Relaxed point defects in NdLa2CuAl2O9 (P-3c1)

Each is one defect in a periodic cell, named by the atoms that it adds and removes. Nearby atoms may have rearranged, and its site needn't be the most stable one. Unless it was free, the lattice is the bulk crystal's, which may come from another functional.

One O vacancy (Al16Cu8La16Nd8O71, net moment 2.3 μB), relaxed in r2SCAN:
119
Lattice="5.4077 -9.3664 0 5.4077 9.3664 0 0 -18.7329 13.1097" pbc="T T T"
Cu 2.701 -4.672 0.002
O 4.242 3.936 0.905
La 5.359 6.237 1.048
O 6.888 -5.785 1.06
O 4.234 -5.276 1.071
La 5.456 -3.123 1.065
O 4.151 -1.064 1.112
O 1.525 -0.634 1.073
O 6.94 -0.636 1.067
La 2.704 1.5 1.112
La 8.117 1.51 1.074
O 6.894 3.616 1.131
O 5.139 -7.836 1.212
O 2.422 -3.15 1.188
O 9.544 -1.067 1.17
O 5.216 1.489 1.232
O 7.878 -3.127 1.275
Al 5.412 -6.255 2.205
Al 2.69 -1.576 2.221
Al 8.089 -1.571 2.244
Al 5.388 3.107 2.194
Nd 5.369 -9.364 3.247
O 2.913 -9.313 3.242
O 9.296 -6.758 3.249
Nd 2.669 -4.681 3.239
O 5.677 -4.651 3.2
O 0.168 -4.626 3.15
O 2.949 0.021 3.239
O 6.587 -11.446 3.266
O 6.601 -7.234 3.313
O 3.902 -6.752 3.275
Nd 8.1 -4.65 3.263
O 3.885 -2.559 3.308
O 6.576 -2.048 3.301
Nd 5.402 0.028 3.281
O 6.596 2.188 3.344
O 9.284 -2.503 3.384
Al 5.39 -12.48 4.306
Al 2.699 -7.785 4.322
Al 8.1 -7.797 4.311
Al 5.394 -3.115 4.308
O 6.881 -13.095 5.311
O 6.895 -3.684 5.338
O 4.239 -13.508 5.416
O 1.505 -8.795 5.436
O 6.938 -8.808 5.434
O 4.186 -8.378 5.366
O 9.589 -8.356 5.358
O 4.238 -4.14 5.405
La 5.413 -15.61 5.467
O 5.176 -10.986 5.482
La 2.7 -10.917 5.475
La 8.093 -10.941 5.462
O 2.472 -6.307 5.469
La 5.401 -6.25 5.468
O 7.864 -6.298 5.457
O 5.137 -1.618 5.473
Cu 2.706 -4.693 6.529
Cu 8.102 -4.676 6.526
Cu 5.41 -9.362 6.555
Cu 10.789 -9.365 6.555
La 5.417 -12.496 7.59
O 2.929 -12.436 7.645
O 8.326 -12.444 7.632
La 2.67 -7.779 7.608
La 8.112 -7.783 7.566
La 5.377 -3.107 7.602
O 5.576 -17.14 7.709
O 3.924 -15.028 7.738
O 6.586 -14.63 7.653
O 6.603 -10.374 7.738
O 1.202 -10.341 7.742
O 3.876 -9.893 7.693
O 9.255 -9.912 7.67
O 5.688 -7.751 7.7
O 3.923 -5.687 7.726
O 6.58 -5.218 7.679
Al 5.398 -15.597 8.786
Al 2.688 -10.912 8.766
Al 8.099 -10.934 8.77
Al 5.417 -6.223 8.792
Nd 2.738 -13.953 9.708
O 4.197 -20.841 9.782
Nd 5.443 -18.738 9.83
O 6.907 -16.203 9.768
O 5.214 -14.054 9.829
Nd 8.102 -14.051 9.794
O 10.527 -14.043 9.832
O 6.913 -11.956 9.828
O 1.48 -11.925 9.813
O 4.188 -11.525 9.761
Nd 5.344 -9.406 9.782
O 7.819 -9.402 9.846
O 4.219 -7.264 9.837
O 7.88 -18.756 9.857
O 1.569 -16.064 9.876
O 4.168 -16.525 9.962
Al 2.676 -17.276 10.782
Al 5.405 -21.854 10.861
Al 8.123 -17.177 10.868
Al 5.41 -12.487 10.859
O 5.64 -20.28 11.907
O 6.649 -17.712 11.942
O 8.274 -15.581 11.899
O 3.908 -13.096 11.885
O 5.623 -10.897 11.887
La 5.341 -24.949 12.036
O 6.606 -22.86 11.958
O 3.931 -22.365 11.965
O 9.295 -18.107 12.002
O 3.857 -17.977 12.045
O 1.371 -17.477 12.029
La 5.521 -15.61 12.037
O 6.579 -13.412 12.032
La 2.689 -20.302 12.061
La 8.117 -20.296 12.065
Cu 0.006 -18.712 13.096
Cu 5.402 -18.738 13.106
Cu 2.697 -14.1 13.051
